Relaxed structures from a DFT study of interstitial H in amorphous In-Ga-Zn oxide (In:Ga:Zn = 1:1:4)

They can include metastable forms and reference structures, such as a clean host or a free molecule. Learned potentials proposed many of the starting structures, and made any amorphous part.

A periodic cell (Ga12HIn12O84Zn48, charge +1), relaxed in r2SCAN:
157
Lattice="12.4607 0 0 0 12.4607 0 0 0 12.4607" pbc="T T T"
O 1.99 2.345 0.004
Zn 3.812 3.145 0.016
Zn 5.874 12.116 0.018
Zn 2.323 0.469 0.126
O 10.697 6.467 0.066
O 7.717 7.916 0.148
O 2.526 9.983 0.125
Zn 9.44 10.466 0.108
Zn 11.482 8.223 0.233
O 7.855 11.634 0.294
Zn 1.257 5.628 0.379
Zn 6.917 2.787 0.509
Zn 7.803 5.839 0.514
In 2.487 8.025 0.517
O 11.459 1.51 0.575
O 3.218 4.912 0.679
O 4.149 0.082 0.77
Ga 4.53 6.102 1.067
O 0.635 7.439 1.222
In 0.163 3.035 1.257
O 5.485 9.835 1.363
Ga 11.806 12.407 1.413
O 8.483 1.95 1.462
O 5.265 2.935 1.48
Zn 3.769 10.774 1.468
O 1.154 11.99 1.523
O 10.562 3.962 1.63
O 10.151 9.24 1.559
O 6.191 5.93 1.662
Ga 10.55 5.833 1.798
Zn 8.537 8.307 2.047
Zn 8.092 0.162 2.058
O 8.827 6.377 2.123
O 3.615 7.315 2.205
Zn 4.676 1.197 2.28
O 1 4.656 2.328
Zn 2.81 3.911 2.419
Zn 5.274 8.392 2.662
O 3.033 2.02 2.876
O 6.208 0.24 3.1
In 9.307 2.989 3.09
O 11.314 12.035 3.107
Zn 0.561 7.706 3.172
O 3.094 10.5 3.21
Ga 1.332 11.038 3.165
Zn 5.736 3.79 3.284
Zn 7.206 6.144 3.317
O 7.188 8.782 3.277
O 0.206 9.616 3.343
O 11.363 6.442 3.434
Zn 6.719 10.726 3.377
O 8.647 11.285 3.442
O 0.166 2.391 3.491
In 10.587 10.117 3.502
O 7.621 4.162 3.558
O 4.014 4.721 3.654
Ga 1.804 1.701 4.151
In 12.363 4.595 4.169
Ga 3.553 6.455 4.152
O 5.227 7.234 4.268
Zn 11.527 0.962 4.401
O 1.779 6.89 4.407
O 1.398 12.38 4.539
O 9.559 1.472 4.575
O 10.383 4.032 4.689
Zn 3.9 11.007 4.848
Zn 5.857 1.141 4.853
O 8.138 6.707 4.966
Zn 10.146 7.061 4.968
O 5.779 10.261 5.081
Zn 8.646 12.296 5.13
O 5.601 3.009 5.179
Zn 8.572 4.814 5.213
O 10.535 8.954 5.275
In 6.617 8.3 5.363
Zn 3.793 3.761 5.577
O 2.234 2.617 5.675
O 4.36 0.245 5.809
O 3.464 5.701 6.091
O 0.475 4.848 6.191
O 2.623 10.479 6.229
O 7.136 0.508 6.31
O 11.922 1.322 6.269
Zn 1.607 6.437 6.313
In 10.123 2.56 6.405
Ga 1.391 11.857 6.358
Zn 5.834 11.543 6.575
O 12.329 10.986 6.729
O 9.36 11.421 6.738
O 8.456 3.735 6.752
O 10.116 6.33 6.829
Zn 12.135 9.111 6.788
Zn 9.377 9.523 6.851
In 6.474 3.399 7.142
O 6.377 5.536 7.128
O 4.853 8.042 7.136
O 7.729 8.489 7.15
In 0.85 2.705 7.268
Ga 4.722 6.219 7.323
Zn 8.117 6.373 7.349
Zn 3.783 1.197 7.434
O 1.241 7.988 7.514
O 4.358 3.147 7.622
Zn 11.57 5.253 7.557
In 3.181 9.186 7.638
Zn 11.032 12.189 7.571
O 1.85 0.621 7.72
Zn 8.253 0.155 7.941
O 11.393 3.407 7.977
O 9.777 1.325 8.147
O 5.136 10.561 8.101
O 10.727 8.936 8.218
Zn 6.216 8.929 8.317
Zn 10.302 7.143 8.685
O 1.812 3.492 9.011
O 3.923 5.798 8.954
O 4.913 0.821 9.095
Ga 3.559 3.976 9.092
O 6.991 3.16 9.195
O 8.623 6.309 9.332
Zn 0.867 0.138 9.368
O 11.911 6.26 9.359
Ga 10.585 2.422 9.467
Ga 5.676 11.658 9.479
O 11.546 11.664 9.478
O 7.489 11.845 9.506
In 0.923 7.729 9.711
O 2.911 8.87 9.671
Zn 10.894 9.919 9.916
O 12.274 1.721 10.044
Ga 5.727 2.183 10.084
Zn 8.218 4.431 10.079
O 6.38 8.327 10.081
Zn 8.248 7.986 10.161
Zn 3.779 7.021 10.385
O 10.087 3.911 10.478
O 4.368 3.316 10.632
Zn 1.083 3.019 10.764
Zn 3.185 10.491 10.774
O 1.83 11.902 10.91
O 9.621 1.435 10.967
Zn 11.277 5.338 11.02
O 9.413 9.246 11.02
Zn 8.125 0.326 11.081
Zn 11.221 0.356 11.128
O 12.357 9.02 11.056
O 5.114 10.856 11.063
O 1.98 6.786 11.267
O 6.451 1.371 11.591
O 0.205 4.303 11.947
Zn 0.676 10.607 11.935
In 5.935 9.014 11.961
O 7.905 4.202 12.062
O 4.518 7.422 12.127
H 8.528 8.29 12.179
Zn 9.672 2.9 12.36
O 11.288 11.308 12.45

A periodic cell (Ga12HIn12O84Zn48, charge +1), relaxed in HSE06:
157
Lattice="12.4607 0 0 0 12.4607 0 0 0 12.4607" pbc="T T T"
O 1.99 2.339 0.014
Zn 3.807 3.149 0.01
Zn 5.872 12.106 0.007
Zn 2.326 0.461 0.132
O 10.728 6.455 0.079
O 7.726 7.942 0.123
O 2.525 9.969 0.121
Zn 9.45 10.476 0.114
Zn 11.49 8.216 0.237
O 7.865 11.651 0.302
Zn 1.251 5.627 0.391
Zn 6.916 2.79 0.511
Zn 7.8 5.86 0.505
In 2.496 8.021 0.509
O 11.471 1.512 0.592
O 3.218 4.91 0.687
O 4.152 0.067 0.774
Ga 4.524 6.101 1.06
O 0.657 7.442 1.225
In 0.164 3.037 1.256
O 5.48 9.807 1.329
Ga 11.816 12.407 1.416
O 8.482 1.964 1.473
O 5.263 2.944 1.485
Zn 3.775 10.753 1.467
O 1.155 11.986 1.528
O 6.192 6.02 1.646
O 10.155 9.248 1.569
O 10.565 3.959 1.651
Ga 10.557 5.827 1.804
Zn 8.537 8.307 2.023
Zn 8.082 0.171 2.064
O 8.837 6.382 2.108
O 3.623 7.32 2.187
Zn 4.669 1.195 2.269
O 0.99 4.639 2.341
Zn 2.81 3.917 2.433
Zn 5.32 8.349 2.623
O 3.043 2.031 2.907
O 6.208 0.248 3.108
In 9.298 2.993 3.096
O 11.316 12.034 3.104
Zn 0.575 7.71 3.175
O 3.09 10.522 3.209
Ga 1.331 11.043 3.168
Zn 5.723 3.769 3.308
Zn 7.229 6.129 3.304
O 7.201 8.791 3.27
O 0.205 9.625 3.342
O 11.372 6.428 3.437
Zn 6.736 10.735 3.405
O 8.658 11.291 3.45
O 0.171 2.389 3.497
In 10.596 10.122 3.497
O 7.612 4.161 3.55
O 4.019 4.736 3.653
Ga 1.803 1.7 4.162
In 12.335 4.567 4.161
Ga 3.574 6.468 4.155
O 5.245 7.234 4.265
Zn 11.523 0.968 4.397
O 1.829 6.963 4.416
O 1.396 12.381 4.547
O 9.562 1.482 4.573
O 10.369 4.024 4.689
Zn 5.857 1.131 4.881
Zn 3.895 10.983 4.858
O 8.144 6.699 4.962
Zn 10.15 7.063 4.973
O 5.776 10.243 5.079
Zn 8.658 12.301 5.137
O 5.596 3.004 5.194
Zn 8.56 4.804 5.217
In 6.634 8.297 5.332
O 10.528 8.961 5.259
Zn 3.785 3.758 5.582
O 2.217 2.622 5.684
O 4.357 0.231 5.818
O 3.47 5.696 6.09
O 0.464 4.866 6.155
O 7.137 0.474 6.307
O 11.912 1.326 6.272
Zn 1.611 6.439 6.288
O 2.627 10.479 6.254
In 10.119 2.557 6.407
Ga 1.397 11.855 6.361
Zn 5.823 11.523 6.572
O 8.436 3.701 6.733
O 12.343 10.987 6.745
O 9.37 11.424 6.745
O 10.111 6.32 6.829
Zn 12.131 9.119 6.803
Zn 9.377 9.525 6.842
O 6.374 5.545 7.134
O 7.711 8.497 7.121
In 6.463 3.423 7.152
O 4.816 8.034 7.154
In 0.843 2.686 7.271
Ga 4.715 6.215 7.325
Zn 3.785 1.182 7.446
Zn 8.11 6.401 7.355
Zn 11.578 5.246 7.542
O 1.232 7.978 7.525
O 4.362 3.138 7.627
In 3.153 9.164 7.638
Zn 11.035 12.19 7.573
O 1.843 0.619 7.721
Zn 8.26 0.158 7.939
O 11.4 3.402 7.964
O 9.776 1.338 8.149
O 5.141 10.562 8.11
O 10.713 8.934 8.218
Zn 6.194 8.919 8.298
Zn 10.313 7.132 8.674
O 1.812 3.475 9.003
O 3.923 5.778 8.952
O 4.916 0.814 9.103
Ga 3.554 3.962 9.086
O 6.972 3.173 9.196
O 8.624 6.328 9.332
Zn 0.865 0.134 9.375
O 11.918 6.26 9.356
Ga 10.587 2.424 9.466
Ga 5.685 11.655 9.479
O 11.545 11.668 9.483
O 7.489 11.866 9.51
In 0.915 7.726 9.717
O 2.89 8.868 9.663
Zn 10.894 9.918 9.915
O 12.27 1.723 10.042
Ga 5.722 2.181 10.081
Zn 8.213 4.437 10.083
O 6.387 8.347 10.07
Zn 8.245 7.999 10.166
Zn 3.751 7.008 10.374
O 10.083 3.912 10.467
O 4.358 3.305 10.625
Zn 1.082 3.011 10.767
Zn 3.188 10.485 10.776
O 1.833 11.897 10.912
O 9.625 1.441 10.973
Zn 11.284 5.327 11.018
O 9.417 9.252 11.03
Zn 8.119 0.344 11.088
Zn 11.22 0.364 11.129
O 12.359 9.015 11.052
O 5.118 10.849 11.056
O 1.967 6.793 11.269
O 6.441 1.377 11.591
In 5.917 8.994 11.942
Zn 0.678 10.604 11.928
O 0.21 4.296 11.954
O 7.901 4.215 12.066
O 4.511 7.405 12.106
H 8.525 8.338 12.158
Zn 9.667 2.901 12.365
O 11.298 11.319 12.451

A periodic cell (Ga12HIn12O84Zn48, charge +1), relaxed in r2SCAN:
157
Lattice="12.4607 0 0 0 12.4607 0 0 0 12.4607" pbc="T T T"
Zn 3.842 3.155 0.005
O 10.75 6.454 0.021
Zn 9.442 10.376 0.047
Zn 2.34 0.466 0.136
O 7.583 7.788 0.064
O 2.532 9.985 0.129
Zn 5.893 12.053 0.063
Zn 11.479 8.225 0.194
O 7.891 11.612 0.323
Zn 1.262 5.624 0.362
Zn 7.661 5.835 0.433
Zn 6.929 2.742 0.489
In 2.481 8.017 0.484
O 11.468 1.506 0.555
O 3.217 4.904 0.678
O 4.161 0.073 0.777
Ga 4.52 6.098 1.112
O 0.635 7.44 1.199
In 0.17 3.028 1.259
O 5.479 9.887 1.367
Ga 11.818 12.392 1.391
O 8.51 1.941 1.463
O 5.273 2.906 1.456
O 10.144 9.217 1.535
Zn 3.742 10.783 1.489
O 10.571 3.943 1.621
O 1.173 12.019 1.553
Ga 10.534 5.821 1.74
O 6.131 5.709 1.769
Zn 8.448 8.285 1.768
O 8.81 6.347 2.003
Zn 8.124 0.151 2.086
O 3.587 7.327 2.206
Zn 4.693 1.195 2.281
O 1.003 4.652 2.317
Zn 2.815 3.906 2.408
Zn 5.211 8.467 2.686
O 3.049 2.025 2.886
O 6.234 0.247 3.114
In 9.321 3.002 3.102
Zn 0.524 7.711 3.143
O 11.269 12.036 3.071
Zn 5.755 3.893 3.188
O 7.192 8.73 3.195
O 3.105 10.499 3.248
Ga 1.339 11.034 3.172
Zn 7.326 6.149 3.254
O 0.199 9.624 3.325
Zn 6.741 10.691 3.34
O 11.329 6.434 3.395
O 0.159 2.392 3.488
In 10.559 10.098 3.454
O 8.64 11.299 3.533
O 7.656 4.152 3.609
O 3.992 4.762 3.645
Ga 1.798 1.706 4.137
Ga 3.497 6.492 4.133
In 12.384 4.641 4.16
O 5.069 7.418 4.324
Zn 11.54 0.936 4.387
O 1.695 6.825 4.391
O 1.383 12.388 4.533
O 9.579 1.472 4.595
O 10.401 4.055 4.709
Zn 5.853 1.165 4.843
O 8.119 6.704 4.936
Zn 10.129 7.034 4.942
Zn 3.93 10.998 4.887
O 5.572 3.038 5.111
O 5.845 10.3 5.088
O 10.546 8.925 5.221
Zn 8.579 12.37 5.184
Zn 8.571 4.833 5.273
In 6.627 8.302 5.324
Zn 3.768 3.787 5.506
O 2.235 2.623 5.663
O 4.408 0.239 5.828
O 3.454 5.708 6.091
O 0.459 4.855 6.207
O 11.934 1.327 6.269
Zn 1.604 6.44 6.326
O 2.608 10.501 6.26
Ga 1.351 11.866 6.349
O 7.163 0.613 6.405
In 10.177 2.6 6.38
O 12.244 11.014 6.625
Zn 5.91 11.571 6.593
O 8.438 3.678 6.765
Zn 12.219 9.13 6.792
Zn 9.448 9.316 6.808
O 9.292 11.29 6.806
O 10.049 6.336 6.852
In 6.418 3.438 7.045
O 7.732 8.46 7.119
O 6.374 5.54 7.181
O 4.884 8.049 7.16
In 0.865 2.732 7.261
Ga 4.706 6.24 7.32
Zn 3.778 1.184 7.432
Zn 8.088 6.413 7.462
O 1.29 8.003 7.512
H 8.65 11.467 7.515
O 4.369 3.135 7.619
Zn 11.542 5.292 7.557
Zn 11.023 12.225 7.593
O 1.845 0.626 7.698
In 3.249 9.224 7.662
O 11.409 3.429 7.988
O 9.804 1.332 8.123
O 5.213 10.538 8.086
Zn 7.901 1.132 8.248
O 10.809 8.883 8.179
Zn 6.285 8.877 8.364
Zn 10.255 7.158 8.779
O 1.843 3.467 9.017
O 3.921 5.8 8.951
O 4.839 0.767 9.124
O 7.082 2.841 9.079
Ga 3.58 3.981 9.086
O 11.907 6.257 9.347
Zn 0.931 0.149 9.371
O 8.614 6.297 9.436
O 11.618 11.659 9.423
O 7.506 12.027 9.367
Ga 10.642 2.413 9.467
Ga 5.718 11.639 9.467
In 0.947 7.715 9.692
O 2.945 8.883 9.685
Zn 10.926 9.925 9.851
O 12.303 1.705 10.047
Ga 5.696 2.104 10.1
Zn 8.26 4.402 10.095
O 6.363 8.241 10.094
Zn 3.835 7.042 10.38
O 10.107 3.854 10.519
O 4.442 3.344 10.616
Zn 8.253 7.854 10.62
Zn 1.115 3.003 10.771
Zn 3.236 10.501 10.793
O 9.63 1.372 10.929
O 9.443 9.344 10.897
O 1.867 11.903 10.912
Zn 11.304 5.309 11.001
O 12.383 9.011 11.021
Zn 8.143 0.238 11.102
Zn 11.238 0.304 11.091
O 5.176 10.837 11.055
O 1.999 6.768 11.237
O 6.458 1.31 11.591
O 0.224 4.281 11.94
Zn 0.697 10.591 11.896
O 7.807 4.181 11.993
In 5.935 8.964 11.98
O 4.496 7.394 12.166
Zn 9.729 2.788 12.38
O 11.329 11.292 12.427
O 2.024 2.341 12.457

A periodic cell (Ga12HIn12O84Zn48, charge +1), relaxed in HSE06:
157
Lattice="12.4607 0 0 0 12.4607 0 0 0 12.4607" pbc="T T T"
O 2.022 2.343 0.011
Zn 3.844 3.173 0.003
O 10.788 6.438 0.039
Zn 9.425 10.379 0.014
Zn 5.876 12.085 0.038
Zn 2.336 0.466 0.142
O 7.591 7.849 0.057
O 2.534 9.975 0.146
Zn 11.504 8.209 0.221
O 7.876 11.628 0.302
Zn 6.933 2.8 0.437
Zn 1.261 5.625 0.382
Zn 7.597 5.898 0.428
In 2.505 8.017 0.504
O 11.5 1.521 0.58
O 3.217 4.906 0.706
O 4.153 0.071 0.782
Ga 4.512 6.099 1.137
O 0.666 7.442 1.214
In 0.208 3.033 1.278
O 8.517 1.982 1.419
O 5.478 9.887 1.387
Ga 11.828 12.387 1.373
O 5.283 2.924 1.451
O 10.141 9.229 1.486
Zn 3.745 10.785 1.511
O 1.172 12.019 1.557
O 10.599 3.931 1.661
Ga 10.536 5.801 1.743
O 6.119 5.758 1.808
Zn 8.462 8.284 1.772
Zn 8.077 0.189 2.047
O 8.815 6.343 1.977
O 3.591 7.332 2.22
Zn 4.688 1.218 2.263
Zn 2.825 3.929 2.444
O 1.004 4.647 2.352
Zn 5.226 8.447 2.695
O 3.058 2.047 2.915
O 11.267 12.042 3.049
O 6.224 0.278 3.104
In 9.322 2.997 3.095
Zn 5.749 3.889 3.197
Zn 0.525 7.715 3.164
O 7.2 8.711 3.196
Ga 1.32 11.032 3.174
Zn 7.362 6.13 3.254
O 0.17 9.632 3.302
O 3.081 10.509 3.259
Zn 6.741 10.693 3.32
O 11.331 6.408 3.396
In 10.531 10.119 3.392
O 0.173 2.389 3.497
O 8.62 11.333 3.467
O 7.659 4.129 3.589
O 4.003 4.79 3.671
Ga 1.805 1.706 4.152
In 12.349 4.613 4.161
Ga 3.51 6.517 4.163
Zn 11.542 0.941 4.375
O 1.727 6.895 4.426
O 5.049 7.472 4.37
O 1.383 12.388 4.538
O 9.588 1.476 4.577
O 10.39 4.034 4.719
Zn 5.844 1.158 4.859
Zn 10.102 7.031 4.919
Zn 3.922 10.955 4.904
O 8.09 6.655 4.963
O 5.57 3.037 5.13
O 10.313 8.934 5.053
O 5.851 10.292 5.067
Zn 8.584 12.364 5.14
Zn 8.551 4.787 5.268
In 6.663 8.309 5.301
Zn 3.765 3.789 5.521
O 2.222 2.626 5.677
O 4.401 0.217 5.835
O 3.464 5.706 6.116
O 0.449 4.856 6.189
O 11.92 1.325 6.273
Zn 1.615 6.427 6.327
O 2.614 10.476 6.31
Ga 1.377 11.861 6.343
O 7.169 0.574 6.374
In 10.165 2.583 6.383
O 12.27 11.001 6.597
Zn 5.909 11.549 6.579
Zn 9.487 9.334 6.747
O 8.419 3.632 6.751
O 10.059 6.34 6.844
O 9.325 11.31 6.773
Zn 12.391 9.194 7.023
In 6.402 3.453 7.058
O 7.744 8.48 7.097
O 6.378 5.536 7.222
O 4.886 8.034 7.205
In 0.851 2.726 7.261
Ga 4.71 6.233 7.348
Zn 3.78 1.179 7.434
Zn 8.093 6.44 7.442
Zn 11.537 5.277 7.545
H 8.676 11.484 7.469
O 4.357 3.134 7.627
O 1.348 7.966 7.594
Zn 11.037 12.23 7.566
O 1.84 0.623 7.688
In 3.296 9.224 7.71
O 11.396 3.42 7.994
O 9.799 1.331 8.126
O 10.822 8.892 8.144
O 5.224 10.528 8.09
Zn 7.889 1.126 8.212
Zn 6.31 8.868 8.361
Zn 10.284 7.16 8.75
O 7.051 2.803 9.039
O 1.824 3.459 9.011
O 3.918 5.79 8.973
O 4.813 0.747 9.133
Ga 3.559 3.978 9.085
O 7.489 12.03 9.346
Zn 0.958 0.15 9.37
O 11.912 6.247 9.36
O 8.635 6.34 9.423
O 11.663 11.622 9.372
Ga 10.626 2.401 9.474
Ga 5.713 11.637 9.462
In 0.975 7.664 9.747
O 2.958 8.886 9.716
Zn 10.933 9.905 9.842
O 12.295 1.691 10.043
Ga 5.676 2.101 10.078
Zn 8.262 4.47 10.124
O 6.319 8.248 10.108
Zn 3.888 7.057 10.392
O 4.404 3.313 10.602
O 10.073 3.809 10.576
Zn 8.226 7.889 10.601
Zn 1.104 2.991 10.778
O 9.401 9.401 10.835
Zn 3.245 10.501 10.819
O 9.658 1.306 10.917
O 1.866 11.895 10.921
Zn 11.253 0.238 11.021
Zn 11.292 5.278 11.011
O 12.383 8.988 11.018
Zn 8.117 0.243 11.073
O 5.184 10.841 11.057
O 2.037 6.764 11.271
O 6.452 1.33 11.572
O 7.559 4.315 11.895
Zn 0.707 10.569 11.892
O 0.23 4.275 11.956
In 5.928 8.982 11.997
O 4.514 7.399 12.196
Zn 9.847 2.633 12.415
O 11.346 11.298 12.408

A periodic cell (Ga12HIn12O84Zn48, charge -1), relaxed in r2SCAN:
157
Lattice="12.4607 0 0 0 12.4607 0 0 0 12.4607" pbc="T T T"
O 2.008 2.333 -0.001
Zn 3.82 3.157 0.027
O 10.76 6.434 0.001
O 7.556 7.803 0.031
Zn 11.293 8.277 0.018
Zn 2.342 0.457 0.12
O 2.543 9.971 0.102
Zn 9.427 10.454 0.106
Zn 5.883 12.097 0.058
O 7.889 11.651 0.337
Zn 1.202 5.631 0.391
Zn 7.677 5.871 0.398
In 2.439 8.006 0.458
O 11.506 1.467 0.593
Zn 6.912 2.803 0.57
O 3.203 4.916 0.694
O 4.149 0.096 0.796
Ga 4.517 6.119 1.079
O 0.592 7.448 1.177
In 0.172 3.017 1.26
O 5.487 9.875 1.351
Ga 11.849 12.366 1.434
O 8.497 1.966 1.488
O 5.243 2.931 1.505
Zn 3.752 10.776 1.45
O 10.575 3.959 1.604
O 10.113 9.239 1.571
O 1.201 11.984 1.564
O 6.133 5.734 1.717
Ga 10.557 5.846 1.734
Zn 8.425 8.3 1.744
O 8.828 6.365 1.963
Zn 8.104 0.183 2.098
O 3.582 7.338 2.172
Zn 4.674 1.201 2.308
O 0.992 4.644 2.325
Zn 2.821 3.928 2.431
Zn 5.19 8.475 2.684
O 3.025 2.034 2.887
O 6.213 0.239 3.099
In 9.339 3.017 3.106
Zn 0.523 7.702 3.117
O 11.307 12.009 3.116
Zn 7.337 6.124 3.197
O 7.181 8.708 3.173
O 3.133 10.489 3.219
Ga 1.368 11.013 3.197
Zn 5.744 3.853 3.272
Zn 6.736 10.677 3.305
O 11.326 6.441 3.402
O 0.214 9.612 3.363
O 0.155 2.383 3.491
In 10.561 10.084 3.482
O 8.634 11.287 3.474
O 7.649 4.149 3.594
O 3.999 4.756 3.683
Ga 1.79 1.707 4.152
In 12.372 4.642 4.175
Ga 3.501 6.481 4.165
O 5.043 7.442 4.33
Zn 11.534 0.942 4.402
O 1.691 6.8 4.375
O 9.588 1.48 4.562
O 1.418 12.378 4.551
O 10.401 4.049 4.713
Zn 5.858 1.107 4.873
O 8.14 6.687 4.856
Zn 3.968 10.931 4.881
Zn 10.114 7.065 4.978
O 5.837 10.253 5.03
O 5.579 2.995 5.142
Zn 8.622 12.336 5.141
Zn 8.56 4.84 5.274
In 6.66 8.27 5.303
O 10.549 8.946 5.272
Zn 3.802 3.778 5.592
O 2.225 2.645 5.659
O 4.453 0.144 5.891
O 3.467 5.74 6.116
O 0.461 4.853 6.213
O 2.6 10.377 6.158
O 7.181 0.668 6.328
O 11.927 1.323 6.273
Zn 1.599 6.441 6.326
In 10.122 2.542 6.413
Ga 1.449 11.809 6.358
Zn 5.963 11.449 6.635
O 9.42 11.441 6.704
O 8.472 3.721 6.779
O 10.056 6.314 6.848
Zn 12.129 9.106 6.761
Zn 9.342 9.536 6.84
O 12.374 10.98 6.768
In 6.494 3.307 7.114
O 6.383 5.476 7.099
O 7.807 8.34 7.06
O 4.944 8.08 7.22
In 0.861 2.71 7.263
Ga 4.768 6.26 7.323
Zn 3.844 1.113 7.492
Zn 11.516 5.251 7.55
Zn 8.059 6.375 7.493
O 1.241 7.988 7.496
H 7.118 10.629 7.519
O 4.371 3.103 7.6
Zn 11.063 12.204 7.556
O 1.884 0.602 7.704
In 3.239 9.209 7.676
Zn 8.248 0.084 7.953
O 11.403 3.396 7.984
O 9.773 1.305 8.165
O 10.722 8.944 8.19
Zn 6.378 9.162 8.246
O 4.769 10.638 8.252
Zn 10.229 7.184 8.714
O 3.968 5.768 8.942
O 1.847 3.477 9.006
Ga 3.603 3.948 9.074
O 4.909 0.848 9.171
O 6.992 3.163 9.2
O 11.876 6.268 9.321
Zn 0.894 0.143 9.357
Ga 10.592 2.398 9.473
O 8.61 6.34 9.456
Ga 5.645 11.648 9.505
O 11.571 11.7 9.475
O 7.448 11.958 9.591
In 0.929 7.696 9.666
O 2.889 8.796 9.696
Zn 10.972 9.938 9.863
O 12.296 1.723 10.046
O 6.565 8.568 10.016
Ga 5.761 2.187 10.133
Zn 8.219 4.437 10.075
Zn 3.734 6.969 10.372
O 10.086 3.898 10.461
O 4.392 3.337 10.646
Zn 8.313 7.93 10.614
Zn 3.205 10.466 10.722
Zn 1.117 3.011 10.761
O 1.86 11.903 10.897
O 9.657 1.44 11.01
Zn 11.305 5.307 10.967
O 12.454 9.03 10.988
Zn 8.13 0.378 11.149
O 9.707 9.188 11.125
O 5.102 10.879 11.121
Zn 11.258 0.359 11.161
O 1.946 6.713 11.24
O 6.447 1.393 11.665
O 0.206 4.269 11.938
In 5.915 8.994 11.924
Zn 0.708 10.596 11.914
O 7.893 4.176 12.058
O 4.495 7.393 12.098
Zn 9.657 2.943 12.363
O 11.342 11.288 12.459

A periodic cell (Ga12HIn12O84Zn48, charge -1), relaxed in HSE06:
157
Lattice="12.4607 0 0 0 12.4607 0 0 0 12.4607" pbc="T T T"
O 2.006 2.33 0.008
Zn 3.813 3.164 0.023
O 10.792 6.428 0.016
O 7.55 7.81 0.024
O 11.35 11.296 0
Zn 5.877 12.092 0.039
Zn 2.34 0.452 0.124
O 2.54 9.955 0.097
Zn 9.434 10.471 0.111
O 7.892 11.667 0.333
Zn 1.197 5.633 0.399
Zn 7.673 5.877 0.403
In 2.457 7.998 0.452
O 11.525 1.466 0.608
Zn 6.909 2.805 0.568
O 3.201 4.915 0.706
O 4.148 0.083 0.795
Ga 4.516 6.114 1.076
O 0.635 7.432 1.185
In 0.17 3.02 1.259
O 5.476 9.852 1.32
Zn 3.753 10.759 1.448
Ga 11.861 12.363 1.438
O 8.495 1.978 1.495
O 5.241 2.931 1.507
O 10.573 3.959 1.621
O 10.103 9.249 1.573
O 1.204 11.975 1.568
O 6.135 5.748 1.707
Ga 10.565 5.844 1.743
Zn 8.42 8.3 1.738
O 8.838 6.371 1.956
Zn 8.091 0.19 2.096
O 3.607 7.345 2.158
Zn 4.665 1.196 2.296
O 0.98 4.623 2.345
Zn 2.818 3.932 2.446
Zn 5.222 8.459 2.668
O 3.031 2.04 2.915
O 6.211 0.247 3.107
In 9.33 3.014 3.108
Zn 0.545 7.701 3.115
O 11.312 12.004 3.113
Zn 7.354 6.1 3.189
O 7.19 8.731 3.173
O 3.13 10.507 3.221
Ga 1.368 11.013 3.201
Zn 5.734 3.837 3.285
Zn 6.752 10.698 3.344
O 11.339 6.425 3.407
O 0.213 9.617 3.353
O 0.156 2.377 3.497
In 10.571 10.085 3.471
O 8.649 11.293 3.471
O 7.644 4.139 3.588
O 4.001 4.763 3.687
Ga 1.787 1.705 4.162
In 12.341 4.607 4.169
Ga 3.53 6.489 4.171
O 5.088 7.416 4.32
Zn 11.529 0.944 4.4
O 1.75 6.877 4.383
O 9.592 1.486 4.56
O 1.415 12.377 4.558
O 10.386 4.036 4.712
O 8.152 6.678 4.847
Zn 5.857 1.107 4.899
Zn 3.959 10.923 4.891
Zn 10.119 7.069 4.982
O 5.829 10.233 5.035
Zn 8.64 12.333 5.142
O 5.577 2.998 5.162
Zn 8.554 4.829 5.272
In 6.684 8.268 5.275
O 10.544 8.954 5.254
Zn 3.792 3.775 5.596
O 2.205 2.651 5.668
O 4.444 0.14 5.894
O 3.477 5.738 6.117
O 0.452 4.878 6.175
O 2.597 10.379 6.178
O 7.183 0.617 6.309
O 11.917 1.325 6.276
Zn 1.607 6.452 6.301
In 10.115 2.537 6.415
Ga 1.45 11.81 6.361
Zn 5.96 11.431 6.632
O 9.427 11.441 6.712
O 8.45 3.69 6.758
Zn 12.134 9.114 6.777
Zn 9.347 9.536 6.833
O 12.383 10.983 6.784
O 10.052 6.304 6.85
O 7.795 8.348 7.032
In 6.476 3.35 7.127
O 6.382 5.495 7.109
O 4.913 8.076 7.239
In 0.854 2.691 7.267
Ga 4.761 6.263 7.329
Zn 3.844 1.1 7.5
Zn 11.53 5.247 7.538
Zn 8.058 6.402 7.499
O 1.239 7.982 7.51
O 4.372 3.1 7.607
H 7.121 10.625 7.556
Zn 11.062 12.207 7.558
O 1.875 0.601 7.707
In 3.231 9.213 7.685
Zn 8.249 0.087 7.946
O 11.409 3.392 7.967
O 9.769 1.321 8.165
O 10.715 8.943 8.188
Zn 6.358 9.149 8.236
O 4.754 10.641 8.26
Zn 10.247 7.173 8.704
O 3.97 5.754 8.943
O 1.843 3.466 8.998
Ga 3.594 3.942 9.07
O 4.913 0.842 9.172
O 6.971 3.182 9.2
O 11.888 6.267 9.32
Zn 0.889 0.138 9.365
Ga 10.593 2.402 9.469
O 8.614 6.359 9.456
Ga 5.653 11.643 9.498
O 11.563 11.708 9.481
O 7.445 11.978 9.589
In 0.93 7.694 9.669
O 2.876 8.799 9.691
Zn 10.972 9.941 9.855
O 12.292 1.728 10.042
O 6.562 8.584 10.017
Ga 5.752 2.187 10.125
Zn 8.216 4.446 10.077
O 10.085 3.904 10.444
Zn 3.722 6.967 10.361
O 4.378 3.326 10.638
Zn 8.303 7.948 10.612
Zn 3.208 10.466 10.725
Zn 1.115 3.006 10.765
O 1.856 11.896 10.901
O 9.66 1.452 11.015
Zn 11.312 5.301 10.967
O 12.449 9.025 10.974
Zn 8.123 0.399 11.148
O 9.712 9.194 11.132
O 5.107 10.873 11.11
Zn 11.259 0.373 11.168
O 1.944 6.722 11.236
O 6.438 1.402 11.659
O 0.211 4.266 11.946
In 5.902 8.979 11.913
Zn 0.708 10.584 11.91
O 7.895 4.183 12.058
O 4.498 7.374 12.084
Zn 9.644 2.954 12.362
Zn 11.247 8.284 12.441
